Relaxed structures from a DFT study of these cases, among others:
- the reaction Ni* + F* + HCl(g) → NiCl* + HF(g) at a top Ni atom (originally bonded to 5 F) on NiF2(110)
- the reaction NiCl* + F* → Ni vacancy + NiFCl(g) at a top Ni atom (originally bonded to 5 F) on NiF2(110)
- the reaction Ni* + 2 F* → Ni vacancy + NiF2(g) at a top Ni atom (originally bonded to 5 F) on NiF2(110)
- the reaction Ni* + 2 F* + HCl(g) → Ni vacancy + NiFCl(g) + HF(g) at a top Ni atom (originally bonded to 5 F) on NiF2(110)
- the vacancy left by removing a top Ni atom (originally bonded to 5 F) and 2 F on NiF2(110)
- the etch reaction NiF2(s) + HCl(g) → NiFCl(g) + HF(g) of bulk NiF2 (P42/mnm)
- the reaction Ni* + F* + SiCl4(g) → NiCl* + SiFCl3(g) at a top Ni atom (originally bonded to 5 F) on NiF2(110)
- the reaction Ni* + 2 F* + SiCl4(g) → Ni vacancy + NiFCl(g) + SiFCl3(g) at a top Ni atom (originally bonded to 5 F) on NiF2(110)

They can include metastable forms and reference structures, such as a clean host or a free molecule. Learned potentials proposed many of the starting structures, and made any amorphous part.

A slab (72 F and 36 Ni atoms), relaxed in r2SCAN+rVV10 with the first 30 atoms held:
108
Lattice="11.2599 0 0 -3.6543 10.6504 0 0 0 30" pbc="T T F"
F 0.008 0.012 6.001
F 8.783 1.787 6
F 6.296 3.562 6.001
F 3.811 5.337 6.001
F 1.325 7.111 6
F -1.161 8.887 6.001
F 2.423 0.765 7.205
Ni 10.013 0.883 7.187
F 6.344 1 7.158
F -0.063 2.54 7.206
Ni 7.528 2.658 7.186
F 3.859 2.776 7.16
F 8.711 4.315 7.204
Ni 5.042 4.434 7.188
F 1.372 4.551 7.16
F 6.225 6.09 7.204
Ni 2.556 6.208 7.188
F -1.113 6.326 7.159
F 3.739 7.865 7.205
Ni 0.071 7.983 7.187
F 7.661 8.101 7.16
F 1.253 9.64 7.204
Ni -2.415 9.759 7.188
F 5.175 9.876 7.16
Ni 4.384 0.884 7.308
Ni 1.899 2.659 7.31
Ni -0.588 4.435 7.309
Ni 8.187 6.209 7.308
Ni 5.702 7.985 7.309
Ni 3.214 9.76 7.309
F 8.759 1.755 8.555
F 6.274 3.53 8.555
F 3.788 5.305 8.556
F 1.302 7.08 8.554
F -1.183 8.855 8.555
F 7.591 10.63 8.555
F 4.404 0.911 9.247
F 1.919 2.687 9.248
F -0.568 4.462 9.248
F 8.207 6.237 9.248
F 5.721 8.012 9.248
F 3.235 9.787 9.248
Ni 0.007 0.01 10.533
Ni 5.636 0.009 10.536
F 2.008 0.184 10.507
Ni 3.151 1.784 10.536
Ni 8.781 1.784 10.533
F -0.478 1.959 10.506
Ni 0.665 3.559 10.536
Ni 6.295 3.56 10.532
F 8.296 3.734 10.506
Ni -1.821 5.334 10.535
Ni 3.809 5.335 10.533
F 5.81 5.509 10.506
Ni 1.323 7.11 10.533
Ni 6.953 7.109 10.536
F 3.325 7.284 10.506
Ni -1.162 8.885 10.533
Ni 4.467 8.884 10.536
F 0.839 9.06 10.507
F 6.779 1.61 10.561
F 4.294 3.385 10.561
F 1.808 5.16 10.561
F -0.679 6.935 10.562
F 8.096 8.709 10.561
F 5.61 10.484 10.562
F 4.381 0.88 11.824
F 1.896 2.655 11.824
F -0.591 4.431 11.824
F 8.184 6.205 11.824
F 5.699 7.98 11.823
F 3.213 9.755 11.824
F 0.03 0.043 12.511
F 8.804 1.817 12.51
F 6.319 3.593 12.51
F 3.832 5.367 12.511
F 1.347 7.142 12.511
F -1.139 8.918 12.511
Ni 4.403 0.911 13.764
Ni 1.918 2.685 13.764
Ni -0.569 4.46 13.764
Ni 8.206 6.236 13.764
Ni 5.72 8.011 13.764
Ni 3.234 9.786 13.764
F 2.443 0.794 13.918
Ni 10.034 0.912 13.877
F 6.366 1.031 13.856
F -0.042 2.57 13.917
Ni 7.548 2.687 13.877
F 3.88 2.806 13.856
F 8.731 4.345 13.916
Ni 5.063 4.462 13.877
F 1.394 4.581 13.856
F 6.246 6.12 13.917
Ni 2.576 6.237 13.877
F -1.092 6.356 13.857
F 3.761 7.895 13.917
Ni 0.091 8.012 13.878
F 7.682 8.131 13.856
F 1.275 9.67 13.917
Ni -2.395 9.787 13.878
F 5.197 9.906 13.856
F 0.003 0.005 15.064
F 8.778 1.78 15.063
F 6.292 3.555 15.063
F 3.805 5.33 15.063
F 1.321 7.105 15.065
F -1.166 8.88 15.064

A slab (1 Cl, 71 F and 36 Ni atoms), relaxed in r2SCAN+rVV10 with the first 30 atoms held:
108
Lattice="11.2599 0 0 -3.6543 10.6504 0 0 0 30" pbc="T T F"
F 0.008 0.012 6.001
F 8.783 1.787 6
F 6.296 3.562 6.001
F 3.811 5.337 6.001
F 1.325 7.111 6
F -1.161 8.887 6.001
F 2.423 0.765 7.205
Ni 10.013 0.883 7.187
F 6.344 1 7.158
F -0.063 2.54 7.206
Ni 7.528 2.658 7.186
F 3.859 2.776 7.16
F 8.711 4.315 7.204
Ni 5.042 4.434 7.188
F 1.372 4.551 7.16
F 6.225 6.09 7.204
Ni 2.556 6.208 7.188
F -1.113 6.326 7.159
F 3.739 7.865 7.205
Ni 0.071 7.983 7.187
F 7.661 8.101 7.16
F 1.253 9.64 7.204
Ni -2.415 9.759 7.188
F 5.175 9.876 7.16
Ni 4.384 0.884 7.308
Ni 1.899 2.659 7.31
Ni -0.588 4.435 7.309
Ni 8.187 6.209 7.308
Ni 5.702 7.985 7.309
Ni 3.214 9.76 7.309
F 8.752 1.745 8.551
F 6.266 3.52 8.551
F 3.781 5.298 8.556
F 1.297 7.075 8.569
F -1.187 8.845 8.556
F 7.585 10.62 8.551
F 4.428 0.941 9.245
F 1.943 2.724 9.246
F -0.542 4.499 9.248
F 8.234 6.272 9.246
F 5.741 8.044 9.246
F 3.255 9.816 9.247
Ni 0.022 0.033 10.524
Ni 5.651 0.027 10.535
F 2.023 0.203 10.46
Ni 3.165 1.802 10.53
Ni 8.797 1.807 10.526
F -0.465 1.981 10.454
Ni 0.678 3.578 10.534
Ni 6.312 3.582 10.523
F 8.312 3.754 10.453
Ni -1.807 5.353 10.534
Ni 3.824 5.358 10.532
F 5.824 5.529 10.459
Ni 6.966 7.129 10.53
F 3.335 7.305 10.483
Ni -1.145 8.906 10.532
Ni 4.48 8.904 10.535
F 0.856 9.076 10.483
F 6.794 1.631 10.59
F 4.309 3.406 10.596
F 1.82 5.182 10.612
F -0.662 6.953 10.612
Ni 1.339 7.132 10.563
F 8.112 8.731 10.597
F 5.625 10.507 10.591
F 4.378 0.876 11.817
F 1.886 2.637 11.814
F -0.602 4.416 11.82
F 8.17 6.19 11.813
F 5.696 7.975 11.817
F 3.209 9.752 11.823
F 0.076 0.131 12.496
F 8.86 1.897 12.502
F 6.388 3.665 12.496
F 3.891 5.449 12.505
F -1.08 9 12.505
F 1.398 7.215 12.568
Ni 1.951 2.724 13.75
F 1.448 4.618 13.744
Ni 8.232 6.28 13.75
F -1.074 6.418 13.744
Ni 4.437 0.959 13.754
F 6.403 1.074 13.791
F 3.918 2.851 13.774
Ni -0.524 4.522 13.758
Ni 5.755 8.059 13.754
F 7.714 8.181 13.774
Ni 3.262 9.824 13.761
F 5.226 9.956 13.791
Ni 10.063 0.966 13.868
Ni 7.591 2.732 13.868
Ni 5.114 4.496 13.854
Ni 2.638 6.257 13.913
Ni 0.091 8.076 13.913
Ni -2.379 9.847 13.854
F 2.479 0.844 13.965
F -0.008 2.63 13.973
F 8.778 4.397 13.973
F 6.282 6.168 13.964
F 3.806 7.934 13.957
F 1.298 9.725 13.958
F -0.001 0.02 15.049
F 6.308 3.555 15.048
F 8.784 1.79 15.057
F 3.854 5.299 15.062
F -1.21 8.916 15.062
Cl 1.291 7.065 15.572

A slab (1 Cl, 71 F and 36 Ni atoms), relaxed in r2SCAN+rVV10 with the first 30 atoms held:
108
Lattice="11.2599 0 0 -3.6543 10.6504 0 0 0 30" pbc="T T F"
F 0.008 0.012 6.001
F 8.783 1.787 6
F 6.296 3.562 6.001
F 3.811 5.337 6.001
F 1.325 7.111 6
F -1.161 8.887 6.001
F 2.423 0.765 7.205
Ni 10.013 0.883 7.187
F 6.344 1 7.158
F -0.063 2.54 7.206
Ni 7.528 2.658 7.186
F 3.859 2.776 7.16
F 8.711 4.315 7.204
Ni 5.042 4.434 7.188
F 1.372 4.551 7.16
F 6.225 6.09 7.204
Ni 2.556 6.208 7.188
F -1.113 6.326 7.159
F 3.739 7.865 7.205
Ni 0.071 7.983 7.187
F 7.661 8.101 7.16
F 1.253 9.64 7.204
Ni -2.415 9.759 7.188
F 5.175 9.876 7.16
Ni 4.384 0.884 7.308
Ni 1.899 2.659 7.31
Ni -0.588 4.435 7.309
Ni 8.187 6.209 7.308
Ni 5.702 7.985 7.309
Ni 3.214 9.76 7.309
F 3.772 5.28 8.549
F 1.284 7.057 8.549
F 8.747 1.737 8.56
F 6.26 3.506 8.553
F -1.202 8.833 8.553
F 7.578 10.613 8.56
F 4.44 0.98 9.244
F 8.26 6.294 9.244
F 5.767 8.077 9.243
F 3.28 9.852 9.243
F 1.954 2.751 9.254
F -0.519 4.516 9.253
F 2.024 0.22 10.424
F -0.453 1.993 10.439
F 8.326 3.761 10.423
F 5.839 5.539 10.399
F 3.349 7.318 10.402
F 0.858 9.096 10.399
Ni 5.655 0.042 10.52
Ni 0.031 0.051 10.541
Ni 3.164 1.82 10.538
Ni 8.812 1.821 10.541
Ni 6.328 3.598 10.524
Ni -1.792 5.359 10.538
Ni 3.841 5.375 10.518
Ni 6.978 7.138 10.52
Ni 1.351 7.153 10.519
Ni -1.137 8.928 10.524
Ni 4.488 8.914 10.527
F 6.806 1.643 10.637
F 4.32 3.418 10.634
Ni 0.688 3.593 10.556
F 1.835 5.198 10.63
F -0.654 6.971 10.635
F 8.119 8.747 10.638
F 5.634 10.517 10.637
F 4.353 0.837 11.801
F 1.867 2.611 11.847
F -0.622 4.388 11.847
F 8.153 6.164 11.801
F 5.67 7.93 11.802
F 3.173 9.713 11.802
F 0.126 0.216 12.528
F 8.937 1.965 12.528
F 6.463 3.769 12.493
F 3.978 5.548 12.483
F 1.471 7.34 12.483
F -1.018 9.112 12.493
F 1.495 4.722 13.546
F 6.409 1.114 13.641
F 4 2.89 13.621
F -1.05 6.498 13.621
F 7.747 8.2 13.641
F 5.236 9.961 13.586
Ni 4.461 0.979 13.73
Ni 8.252 6.313 13.73
Ni 5.782 8.083 13.731
Ni 3.284 9.867 13.732
Ni 2.057 2.823 13.778
Ni -0.484 4.638 13.778
Ni 5.139 4.552 13.842
Ni 2.647 6.336 13.829
Ni 0.152 8.114 13.842
Ni 10.033 0.91 13.91
Ni 7.603 2.757 13.858
Ni -2.346 9.862 13.859
F 2.524 0.894 14.042
F 8.8 4.452 14.042
F 6.307 6.213 14.049
F 3.829 7.99 14.05
F 1.344 9.759 14.05
Cl 0.043 2.689 14.799
F 8.609 1.591 15.044
F 6.288 3.547 15.031
F 3.776 5.282 15.007
F 1.286 7.062 15.007
F -1.171 8.875 15.032
F 7.485 10.435 15.045

A slab (1 Cl, 71 F and 36 Ni atoms), relaxed in r2SCAN+rVV10 with the first 30 atoms held:
108
Lattice="11.2599 0 0 -3.6543 10.6504 0 0 0 30" pbc="T T F"
F 0.008 0.012 6.001
F 8.783 1.787 6
F 6.296 3.562 6.001
F 3.811 5.337 6.001
F 1.325 7.111 6
F -1.161 8.887 6.001
F 2.423 0.765 7.205
Ni 10.013 0.883 7.187
F 6.344 1 7.158
F -0.063 2.54 7.206
Ni 7.528 2.658 7.186
F 3.859 2.776 7.16
F 8.711 4.315 7.204
Ni 5.042 4.434 7.188
F 1.372 4.551 7.16
F 6.225 6.09 7.204
Ni 2.556 6.208 7.188
F -1.113 6.326 7.159
F 3.739 7.865 7.205
Ni 0.071 7.983 7.187
F 7.661 8.101 7.16
F 1.253 9.64 7.204
Ni -2.415 9.759 7.188
F 5.175 9.876 7.16
Ni 4.384 0.884 7.308
Ni 1.899 2.659 7.31
Ni -0.588 4.435 7.309
Ni 8.187 6.209 7.308
Ni 5.702 7.985 7.309
Ni 3.214 9.76 7.309
F 8.76 1.757 8.546
F 6.277 3.531 8.547
F 3.786 5.302 8.548
F 1.295 7.08 8.537
F 7.595 10.625 8.542
F -1.182 8.857 8.569
F 1.914 2.671 9.249
F 5.731 8.024 9.248
F 4.392 0.897 9.252
F -0.577 4.481 9.257
F 8.229 6.237 9.257
F 3.225 9.776 9.253
Ni -0.006 0.018 10.499
Ni 5.633 0.006 10.54
F 2.002 0.176 10.53
F 6.769 1.601 10.536
Ni 3.143 1.783 10.542
Ni 8.771 1.786 10.519
F -0.487 1.955 10.481
F 4.282 3.377 10.536
Ni 0.662 3.559 10.537
Ni 6.289 3.557 10.521
F 8.289 3.731 10.513
F 1.821 5.159 10.544
Ni 3.818 5.329 10.525
F 5.809 5.507 10.492
Ni 1.343 7.103 10.487
Ni 6.957 7.11 10.537
F 3.344 7.28 10.462
Ni -1.166 8.886 10.545
Ni 4.472 8.881 10.541
F 0.827 9.057 10.53
F 5.606 10.481 10.529
Ni -1.819 5.335 10.611
F -0.664 6.954 10.58
F 8.106 8.728 10.592
F 4.367 0.863 11.837
F 1.887 2.635 11.842
F -0.529 4.392 11.834
F 8.136 6.259 11.835
F 5.71 7.997 11.841
F 3.202 9.742 11.839
F 1.511 7.199 12.443
F -0.011 0.088 12.479
F 8.752 1.715 12.486
F 6.222 3.523 12.485
F 3.852 5.365 12.511
F -1.121 9.024 12.625
F -0.991 6.478 13.323
F 8.669 4.249 13.421
Ni 0.209 7.954 13.679
Ni 4.39 0.938 13.77
Ni 1.856 2.729 13.786
Ni 7.521 2.676 13.819
Ni 5.786 7.985 13.787
Ni 3.248 9.761 13.78
Ni -2.505 9.875 13.783
F 6.343 0.991 13.884
Ni 9.991 0.955 13.884
F 3.832 2.812 13.869
Ni 5.079 4.467 13.885
Ni -0.674 4.555 13.869
F 1.372 4.619 13.893
Ni 2.62 6.21 13.88
Ni 8.327 6.155 13.853
F 3.803 7.879 13.939
F 7.775 8.159 13.936
F 5.218 9.888 13.875
F 2.412 0.775 13.978
F -0.086 2.598 13.97
F 6.298 6.114 13.96
F 1.229 9.661 13.981
F 8.726 1.787 15.049
F 6.286 3.519 15.04
F 1.306 7.145 14.986
F 0.004 0.019 15.053
F 3.824 5.326 15.087
Cl -1.77 5.49 15.784

A slab (70 F and 35 Ni atoms, net moment 2 μB), relaxed in r2SCAN+rVV10 with the first 30 atoms held:
105
Lattice="11.2599 0 0 -3.6543 10.6504 0 0 0 30" pbc="T T F"
F 0.008 0.012 6.001
F 8.783 1.787 6
F 6.296 3.562 6.001
F 3.811 5.337 6.001
F 1.325 7.111 6
F -1.161 8.887 6.001
F 2.423 0.765 7.205
Ni 10.013 0.883 7.187
F 6.344 1 7.158
F -0.063 2.54 7.206
Ni 7.528 2.658 7.186
F 3.859 2.776 7.16
F 8.711 4.315 7.204
Ni 5.042 4.434 7.188
F 1.372 4.551 7.16
F 6.225 6.09 7.204
Ni 2.556 6.208 7.188
F -1.113 6.326 7.159
F 3.739 7.865 7.205
Ni 0.071 7.983 7.187
F 7.661 8.101 7.16
F 1.253 9.64 7.204
Ni -2.415 9.759 7.188
F 5.175 9.876 7.16
Ni 4.384 0.884 7.308
Ni 1.899 2.659 7.31
Ni -0.588 4.435 7.309
Ni 8.187 6.209 7.308
Ni 5.702 7.985 7.309
Ni 3.214 9.76 7.309
F 8.762 1.748 8.547
F 6.266 3.53 8.54
F 1.311 7.083 8.548
F -1.184 8.866 8.54
F 3.794 5.311 8.568
F 7.59 10.628 8.568
F 4.383 0.917 9.25
F -0.57 4.456 9.237
F 5.723 8.003 9.249
F 3.238 9.777 9.247
F 1.899 2.691 9.261
F 8.219 6.219 9.256
Ni -0.001 0.002 10.545
Ni 5.632 0.007 10.521
F 1.99 0.183 10.54
F 6.774 1.601 10.523
Ni 3.124 1.799 10.546
Ni 8.779 1.79 10.515
F -0.482 1.925 10.548
Ni 6.295 3.55 10.497
F 8.279 3.72 10.492
Ni 3.808 5.335 10.546
F 5.798 5.502 10.534
F -0.675 6.95 10.534
Ni 1.313 7.102 10.515
Ni 6.97 7.093 10.526
F 3.329 7.278 10.535
Ni -1.158 8.88 10.497
Ni 4.471 8.878 10.528
F 0.842 9.06 10.48
F 4.285 3.394 10.581
Ni 0.631 3.578 10.588
F 1.832 5.169 10.587
Ni -1.79 5.307 10.607
F 8.096 8.716 10.575
F 5.613 10.476 10.576
F 4.385 0.881 11.808
F -0.576 4.42 11.809
F 8.154 6.228 11.837
F 5.707 7.979 11.817
F 3.223 9.754 11.823
F 1.894 2.66 11.862
F 8.741 1.776 12.492
F 6.303 3.537 12.469
F 1.346 7.187 12.491
F -1.109 8.927 12.468
F 3.849 5.385 12.618
F 7.599 10.633 12.618
Ni 4.416 0.891 13.739
Ni 5.735 7.986 13.739
Ni 9.959 1.005 13.806
Ni 1.9 2.683 13.814
F 3.919 2.797 13.829
Ni 5.127 4.385 13.762
Ni 8.271 6.177 13.788
Ni 2.453 6.263 13.806
Ni -2.312 9.733 13.763
Ni 3.242 9.77 13.758
F 2.452 0.739 13.862
F 6.375 1.01 13.861
Ni 7.542 2.706 13.907
F 8.536 4.334 13.946
F -1.156 6.529 13.892
F 3.766 7.85 13.923
Ni 0.061 7.999 13.904
F 7.673 8.182 13.944
F 1.287 9.653 13.899
F 5.23 9.896 13.897
F 6.18 6.092 13.97
F 0.141 2.145 14.277
F 1.847 4.524 14.263
F 8.724 1.685 15.075
F 6.164 3.51 15.072
F 1.395 7.191 15.076
F -1.164 9.014 15.074

A slab (70 F and 35 Ni atoms, net moment 2 μB), relaxed in r2SCAN+rVV10 with the first 30 atoms held:
105
Lattice="11.2599 0 0 -3.6543 10.6504 0 0 0 30" pbc="T T F"
F 0.008 0.012 6.001
F 8.783 1.787 6
F 6.296 3.562 6.001
F 3.811 5.337 6.001
F 1.325 7.111 6
F -1.161 8.887 6.001
F 2.423 0.765 7.205
Ni 10.013 0.883 7.187
F 6.344 1 7.158
F -0.063 2.54 7.206
Ni 7.528 2.658 7.186
F 3.859 2.776 7.16
F 8.711 4.315 7.204
Ni 5.042 4.434 7.188
F 1.372 4.551 7.16
F 6.225 6.09 7.204
Ni 2.556 6.208 7.188
F -1.113 6.326 7.159
F 3.739 7.865 7.205
Ni 0.071 7.983 7.187
F 7.661 8.101 7.16
F 1.253 9.64 7.204
Ni -2.415 9.759 7.188
F 5.175 9.876 7.16
Ni 4.384 0.884 7.308
Ni 1.899 2.659 7.31
Ni -0.588 4.435 7.309
Ni 8.187 6.209 7.308
Ni 5.702 7.985 7.309
Ni 3.214 9.76 7.309
F 8.758 1.751 8.546
F 1.305 7.087 8.546
F 6.269 3.529 8.551
F 3.796 5.31 8.552
F -1.185 8.864 8.551
F 7.595 10.624 8.552
F 4.371 0.898 9.25
F -0.572 4.457 9.239
F 3.231 9.782 9.245
F 1.884 2.668 9.263
F 8.232 6.242 9.262
F 5.745 8.014 9.251
Ni 5.627 0.006 10.523
Ni 11.244 0.019 10.504
F 6.758 1.605 10.535
Ni 3.118 1.785 10.544
Ni 8.758 1.805 10.512
F -0.502 1.938 10.521
F 4.275 3.373 10.55
Ni 6.278 3.559 10.53
F 8.265 3.738 10.508
F 1.833 5.15 10.546
Ni 3.82 5.328 10.53
F 5.824 5.514 10.512
Ni 1.34 7.081 10.512
Ni 6.982 7.103 10.544
F 3.341 7.283 10.494
Ni -1.145 8.867 10.503
Ni 4.472 8.882 10.522
F 0.843 9.045 10.51
F 1.988 0.154 10.567
Ni 0.631 3.576 10.601
Ni -1.792 5.311 10.601
F -0.658 6.949 10.561
F 8.112 8.733 10.607
F 5.601 10.493 10.551
F 4.355 0.843 11.817
F -0.59 4.432 11.809
F 5.73 8.024 11.818
F 3.216 9.759 11.818
F 1.85 2.559 11.866
F 8.235 6.308 11.868
F 8.722 1.803 12.487
F 6.254 3.562 12.504
F 3.874 5.367 12.504
F 1.406 7.127 12.486
F -1.075 8.874 12.548
F 11.203 0.049 12.551
Ni -2.398 9.777 13.589
Ni 4.424 0.902 13.744
Ni 5.684 8.004 13.745
Ni 9.91 1.042 13.82
Ni 1.872 2.667 13.82
F 3.862 2.758 13.846
Ni 8.234 6.241 13.825
Ni 0.206 7.87 13.819
Ni 3.229 9.78 13.754
F 6.367 1.015 13.853
Ni 7.517 2.779 13.897
F 8.569 4.407 13.924
F 1.541 4.504 13.885
Ni 5.055 4.452 13.883
Ni 2.596 6.13 13.896
F 6.244 6.149 13.876
F 3.745 7.895 13.886
F 1.248 9.626 13.929
F 5.212 9.934 13.903
F 2.462 0.588 13.98
F 7.648 8.318 13.958
F 0.197 1.967 14.403
F -1.351 6.957 14.394
F 8.703 1.758 15.074
F 6.198 3.5 15.105
F 3.897 5.383 15.106
F 1.399 7.133 15.075

A slab (70 F and 35 Ni atoms, net moment 2 μB), relaxed in r2SCAN+rVV10 with the first 30 atoms held:
105
Lattice="11.2599 0 0 -3.6543 10.6504 0 0 0 30" pbc="T T F"
F 0.008 0.012 6.001
F 8.783 1.787 6
F 6.296 3.562 6.001
F 3.811 5.337 6.001
F 1.325 7.111 6
F -1.161 8.887 6.001
F 2.423 0.765 7.205
Ni 10.013 0.883 7.187
F 6.344 1 7.158
F -0.063 2.54 7.206
Ni 7.528 2.658 7.186
F 3.859 2.776 7.16
F 8.711 4.315 7.204
Ni 5.042 4.434 7.188
F 1.372 4.551 7.16
F 6.225 6.09 7.204
Ni 2.556 6.208 7.188
F -1.113 6.326 7.159
F 3.739 7.865 7.205
Ni 0.071 7.983 7.187
F 7.661 8.101 7.16
F 1.253 9.64 7.204
Ni -2.415 9.759 7.188
F 5.175 9.876 7.16
Ni 4.384 0.884 7.308
Ni 1.899 2.659 7.31
Ni -0.588 4.435 7.309
Ni 8.187 6.209 7.308
Ni 5.702 7.985 7.309
Ni 3.214 9.76 7.309
F 6.273 3.528 8.533
F 1.311 7.085 8.547
F -1.177 8.867 8.549
F 7.587 10.634 8.543
F 8.76 1.754 8.577
F 3.796 5.312 8.562
F 4.401 0.927 9.25
F -0.579 4.445 9.236
F 3.237 9.782 9.249
F 1.894 2.687 9.258
F 8.201 6.192 9.256
F 5.72 8 9.25
Ni 5.633 0.01 10.525
F 2.004 0.184 10.507
Ni 3.128 1.798 10.541
Ni 6.289 3.55 10.473
Ni 3.795 5.337 10.536
F 5.788 5.497 10.528
F -0.684 6.95 10.534
Ni 1.304 7.108 10.514
Ni 6.965 7.085 10.531
F 3.324 7.281 10.532
F 8.098 8.691 10.516
Ni -1.163 8.882 10.526
Ni 4.47 8.877 10.53
F 0.84 9.068 10.496
Ni -3.646 10.636 10.501
F 6.789 1.603 10.573
Ni 8.791 1.782 10.568
F -0.486 1.922 10.566
F 4.286 3.398 10.552
Ni 0.628 3.577 10.591
F 8.276 3.703 10.55
F 1.822 5.174 10.569
Ni -1.792 5.305 10.601
F 5.604 10.481 10.579
F 4.406 0.908 11.819
F 1.927 2.689 11.847
F -0.575 4.437 11.804
F 8.135 6.181 11.836
F 5.701 7.977 11.825
F 3.225 9.764 11.823
F 6.243 3.54 12.447
F 1.337 7.192 12.487
F -1.144 8.933 12.505
F 7.626 10.544 12.473
F 3.811 5.376 12.604
F 8.772 1.754 12.659
Ni 3.222 9.747 13.75
Ni 10.178 0.847 13.776
Ni 4.38 0.888 13.752
Ni 1.86 2.699 13.799
Ni 7.458 2.748 13.787
Ni 5.064 4.395 13.764
Ni 8.268 6.142 13.784
Ni 2.433 6.272 13.808
Ni 5.747 7.993 13.755
F 2.427 0.766 13.857
F 6.404 1.022 13.932
F -0.007 2.4 13.947
F 3.902 2.793 13.865
F -1.159 6.487 13.903
F 3.769 7.844 13.915
Ni 0.026 8 13.904
F 7.68 8.072 13.893
Ni -2.377 9.73 13.885
F 1.277 9.667 13.879
F 5.187 9.921 13.919
F 8.536 4.272 13.992
F 6.14 6.065 13.965
F 1.897 4.529 14.328
F 6.172 3.497 15.031
F 1.389 7.211 15.071
F -1.115 8.991 15.122
F 7.563 10.556 15.062

A molecule (1 Cl, 1 F and 1 Ni atoms, net moment 2 μB), relaxed in r2SCAN+rVV10:
3
pbc="F F F"
Ni -0.053 0.058 0.071
F -0.905 0.996 1.218
Cl 0.957 -1.054 -1.289

A slab (70 F and 35 Ni atoms, net moment 2 μB), relaxed in r2SCAN+rVV10 with the first 30 atoms held:
105
Lattice="11.2599 0 0 -3.6543 10.6504 0 0 0 30" pbc="T T F"
F 0.008 0.012 6.001
F 8.783 1.787 6
F 6.296 3.562 6.001
F 3.811 5.337 6.001
F 1.325 7.111 6
F -1.161 8.887 6.001
F 2.423 0.765 7.205
Ni 10.013 0.883 7.187
F 6.344 1 7.158
F -0.063 2.54 7.206
Ni 7.528 2.658 7.186
F 3.859 2.776 7.16
F 8.711 4.315 7.204
Ni 5.042 4.434 7.188
F 1.372 4.551 7.16
F 6.225 6.09 7.204
Ni 2.556 6.208 7.188
F -1.113 6.326 7.159
F 3.739 7.865 7.205
Ni 0.071 7.983 7.187
F 7.661 8.101 7.16
F 1.253 9.64 7.204
Ni -2.415 9.759 7.188
F 5.175 9.876 7.16
Ni 4.384 0.884 7.308
Ni 1.899 2.659 7.31
Ni -0.588 4.435 7.309
Ni 8.187 6.209 7.308
Ni 5.702 7.985 7.309
Ni 3.214 9.76 7.309
F 3.793 5.302 8.537
F 7.587 10.633 8.537
F 8.758 1.758 8.555
F 6.278 3.53 8.555
F 1.303 7.083 8.567
F -1.181 8.858 8.567
F 1.916 2.681 9.25
F 5.717 8.007 9.249
F 4.4 0.898 9.25
F -0.57 4.463 9.252
F 8.208 6.235 9.25
F 3.224 9.779 9.251
Ni 11.247 0.017 10.49
F 1.982 0.198 10.497
Ni 3.149 1.774 10.535
Ni 8.771 1.787 10.528
F -0.488 1.966 10.497
F 4.3 3.369 10.54
Ni 0.666 3.56 10.536
Ni 6.3 3.551 10.529
F 8.297 3.738 10.523
F 1.83 5.138 10.54
Ni -1.816 5.348 10.549
Ni 3.823 5.319 10.491
F 5.822 5.502 10.497
Ni 6.956 7.11 10.533
F 3.347 7.265 10.496
F 8.069 8.724 10.538
Ni 4.46 8.879 10.534
F 0.832 9.05 10.538
F 5.594 10.486 10.539
Ni 1.971 10.643 10.549
F 6.772 1.6 10.564
F -0.676 6.94 10.579
Ni 1.329 7.1 10.569
Ni -1.173 8.888 10.569
F 4.364 0.867 11.835
F 1.9 2.656 11.834
F -0.571 4.445 11.831
F 8.191 6.235 11.836
F 5.7 7.983 11.832
F 3.208 9.734 11.835
F 11.214 0.08 12.467
F 8.798 1.806 12.512
F 6.31 3.58 12.511
F 3.89 5.306 12.467
F 1.459 7.041 12.517
F -1.272 8.993 12.517
Ni 2.639 6.181 13.709
Ni -2.467 9.833 13.71
Ni 4.419 0.868 13.778
F 6.384 1.052 13.81
Ni 1.919 2.675 13.769
Ni -0.592 4.485 13.775
Ni 8.236 6.23 13.779
Ni 5.714 8.005 13.766
Ni 3.192 9.783 13.777
Ni 10.005 0.924 13.875
F -0.037 2.573 13.908
Ni 7.545 2.679 13.873
F 3.876 2.784 13.87
F 8.7 4.315 13.857
Ni 5.084 4.436 13.876
F 1.402 4.59 13.92
F 6.251 6.121 13.907
F 3.737 7.865 13.949
F 7.694 8.148 13.916
F 5.181 9.892 13.87
F 2.428 0.761 13.952
F -1.134 6.296 14.124
F 1.311 9.716 14.161
F 3.775 5.354 15.014
F -3.618 10.637 15.015
F 8.778 1.782 15.084
F 6.293 3.551 15.084
